Relaxed surfaces of NaSnCl3 (R3c)

Miller indices refer to the conventional cell with roughly a = 7.4 Å, c = 18.6 Å. A slab's termination, or an adsorbate's site, needn't be the most stable one. Unless it was free, the lattice is the bulk crystal's, which may come from another functional.

A (01-12) slab (18 Cl, 6 Na and 6 Sn atoms), relaxed in r2SCAN with the first 10 atoms held:
30
Lattice="7.3906 0 0 0 7.6808 0 0 0 28.3643" pbc="T T F"
Cl 6.11 0.014 12.732
Cl 4.976 3.854 12.732
Na 3.695 1.305 12.936
Na 0 5.145 12.936
Cl 1.681 3.149 13.788
Cl 2.014 6.989 13.788
Sn 0 0.466 14.942
Sn 3.695 4.306 14.942
Cl 4.428 1.916 15.632
Cl 6.657 5.757 15.632
Cl 2.45 3.579 7.409
Cl 1.245 7.419 7.409
Na 3.619 1.012 7.744
Na 0.076 4.852 7.744
Cl 5.705 2.847 8.392
Cl 5.381 6.687 8.392
Sn 7.376 0.197 9.621
Sn 3.71 4.037 9.621
Cl 2.937 1.659 10.324
Cl 0.758 5.499 10.324
Cl 1.246 0.371 17.993
Cl 2.45 4.211 17.993
Na 3.691 1.579 18.278
Na 0.004 5.42 18.278
Cl 5.7 3.417 19.021
Cl 5.385 7.257 19.021
Sn 0.006 0.702 20.226
Sn 3.689 4.543 20.226
Cl 2.923 2.227 20.889
Cl 0.773 6.067 20.889

A (11-20) slab (18 Cl, 6 Na and 6 Sn atoms), relaxed in r2SCAN:
30
Lattice="7.6808 0 0 0.5694 10.6438 0 0 0 26.2385" pbc="T T F"
Cl 6.627 4.091 7.462
Cl 7.599 8.327 8.113
Cl 5.101 0.568 8.672
Sn 7.783 5.223 9.337
Sn 8.065 10.54 9.254
Na 4.973 3.16 9.47
Na 5.211 8.577 9.513
Cl 5.448 5.944 10.177
Cl 7.424 3.043 10.737
Cl 3.174 9.43 11.092
Cl 7.083 9.532 11.399
Cl 3.589 3.067 11.825
Cl 1.693 5.978 12.392
Na 1.054 3.283 13.122
Sn 4.044 5.281 13.14
Na 1.339 8.605 13.116
Sn 4.329 10.602 13.099
Cl 1.408 0.656 13.847
Cl 3.874 8.389 14.414
Cl 6.798 4.21 14.84
Cl 2.89 4.108 15.147
Cl 7.709 8.365 15.501
Cl 5.163 0.622 16.062
Na 4.927 3.255 16.726
Na 5.258 8.482 16.768
Sn 8.068 10.545 16.902
Sn 7.781 5.218 16.984
Cl 5.385 5.89 17.566
Cl 7.314 3.005 18.125
Cl 6.911 9.412 18.776

A (11-26) slab (30 Cl, 10 Na and 10 Sn atoms), relaxed in r2SCAN with the first 20 atoms held:
50
Lattice="10.659 0 0 -5.1243 11.7304 0 0 0 27.3193" pbc="T T F"
Cl -1.279 10.83 11.824
Na 4.118 1.799 12.242
Na 9.447 1.799 12.242
Cl -0.263 7.467 12.182
Cl 1.513 2.644 12.443
Sn 0.951 9.728 12.558
Sn 6.281 9.728 12.558
Cl 4.05 8.409 12.661
Cl 6.843 1.258 12.923
Cl 5.067 4.289 13.281
Cl -1.279 3.845 14.24
Cl 10.396 0.483 14.598
Na -1.007 6.545 14.658
Na 4.323 6.545 14.658
Cl 7.048 7.39 14.86
Sn 0.951 2.744 14.974
Sn 6.281 2.744 14.974
Cl 4.05 1.424 15.077
Cl 1.719 6.004 15.339
Cl -0.058 9.035 15.697
Cl 6.476 4.919 7.624
Na -1.563 4.328 7.704
Na 3.777 4.077 7.764
Cl 1.143 3.577 8.05
Cl -0.405 6.634 8.494
Cl 3.748 6.16 9.489
Cl 4.88 2.756 9.809
Na -1.214 8.772 9.951
Na 4.043 8.861 9.974
Cl 1.466 9.674 10.014
Sn 0.72 5.043 10.227
Cl -1.573 3.797 10.342
Sn 6.007 5.024 10.262
Cl 6.806 8.259 10.399
Cl 5.116 11.267 10.855
Cl 4.241 8.59 16.561
Cl 5.257 5.203 16.965
Cl 7.126 0.413 17.091
Na -0.74 11.297 17.094
Na 4.581 11.262 17.075
Sn 6.411 7.411 17.365
Sn 1.068 7.457 17.4
Cl -1.107 6.19 17.47
Cl -3.328 10.694 17.616
Cl 0.078 2.012 18.105
Cl 4.38 1.668 18.923
Cl 0.35 10.081 19.428
Sn 6.556 0.606 19.6
Sn 1.199 0.394 19.658
Cl 4.581 10.816 19.815

A (10-14) slab (18 Cl, 6 Na and 6 Sn atoms), relaxed in r2SCAN with the first 10 atoms held:
30
Lattice="7.3906 0 0 0 10.659 0 0 0 25.3801" pbc="T T F"
Sn 3.695 0.131 11.245
Sn 3.695 5.46 11.245
Cl 2.414 3.229 11.579
Cl 4.976 8.559 11.579
Cl 5.709 4.246 12.339
Cl 1.681 9.576 12.339
Cl 4.428 0.693 13.669
Cl 2.962 6.022 13.669
Na 3.695 3.297 14.135
Na 3.695 8.627 14.135
Sn 7.235 0.41 7.576
Sn 0.155 5.739 7.576
Cl 1.381 3.563 7.865
Cl 6.009 8.893 7.865
Cl 5.473 4.664 8.474
Cl 1.917 9.994 8.474
Cl 6.601 0.985 10.015
Cl 0.79 6.314 10.015
Na 0.006 3.57 10.275
Na 7.384 8.899 10.275
Sn 7.354 5.241 14.948
Sn 0.037 10.57 14.948
Cl 1.207 2.94 15.273
Cl 6.183 8.269 15.273
Cl 5.321 4.159 16.128
Cl 2.069 9.489 16.128
Cl 6.664 0.346 17.476
Cl 0.726 5.675 17.476
Na 7.237 2.975 17.586
Na 0.154 8.305 17.586
